Relaxed surfaces of HfBa3O5 (Amm2)

Miller indices refer to the conventional cell with roughly a = 9.5 Å, b = 5.8 Å, c = 5.8 Å. A slab's termination, or an adsorbate's site, needn't be the most stable one. Unless it was free, the lattice is the bulk crystal's, which may come from another functional.

A (100) slab (6 Ba, 2 Hf and 10 O atoms), relaxed in r2SCAN with the first 8 atoms held:
18
Lattice="4.1305 0 0 -0.0047 4.1305 0 0 0 32.1235" pbc="T T F"
O -0.001 2.06 12.638
Hf 0.001 4.125 12.638
O 2.066 4.129 12.638
Ba 2.067 2.061 14.66
O 0.005 4.121 14.748
Ba 4.106 0.024 17.376
O 2.129 1.999 17.376
O 0.005 4.121 20.003
Ba 4.074 0.056 7.957
O 2.271 1.857 8.081
O 0.005 4.121 10.507
Ba 2.071 2.057 10.632
Ba 2.067 2.061 20.083
O 0.001 2.059 22.128
Hf 0 4.125 22.136
O 2.066 4.127 22.128
Ba 2.066 2.062 24.113
O 0.003 4.122 24.201

A (011) slab (9 Ba, 3 Hf and 15 O atoms), relaxed in r2SCAN with the first 9 atoms held:
27
Lattice="4.1305 0 0 0 9.4756 0 0 0 26.1315" pbc="T T F"
O 4.127 0 12.032
Ba 2.058 2.022 12.03
Ba 2.058 7.454 12.03
O 1.997 4.738 12.092
O 2.055 0 14.093
Hf 4.12 0 14.097
O 4.116 2.11 14.101
Ba 0.02 4.738 14.067
O 4.116 7.366 14.101
O 4.126 0 7.835
Ba 2.053 2.103 8.056
Ba 2.053 7.372 8.056
O 2.042 4.738 8.418
O 4.12 2.103 9.847
O 4.12 7.372 9.847
O 2.057 0 9.947
Hf 4.122 0 9.872
Ba 4.117 4.738 10.035
O 4.12 0 16.179
Ba 2.049 2.001 16.27
Ba 2.049 7.474 16.27
O 2.019 4.738 16.415
O 4.115 2.088 17.991
O 4.115 7.388 17.991
Ba 4.099 4.738 18.062
Hf 4.116 0 18.157
O 2.051 0 18.341
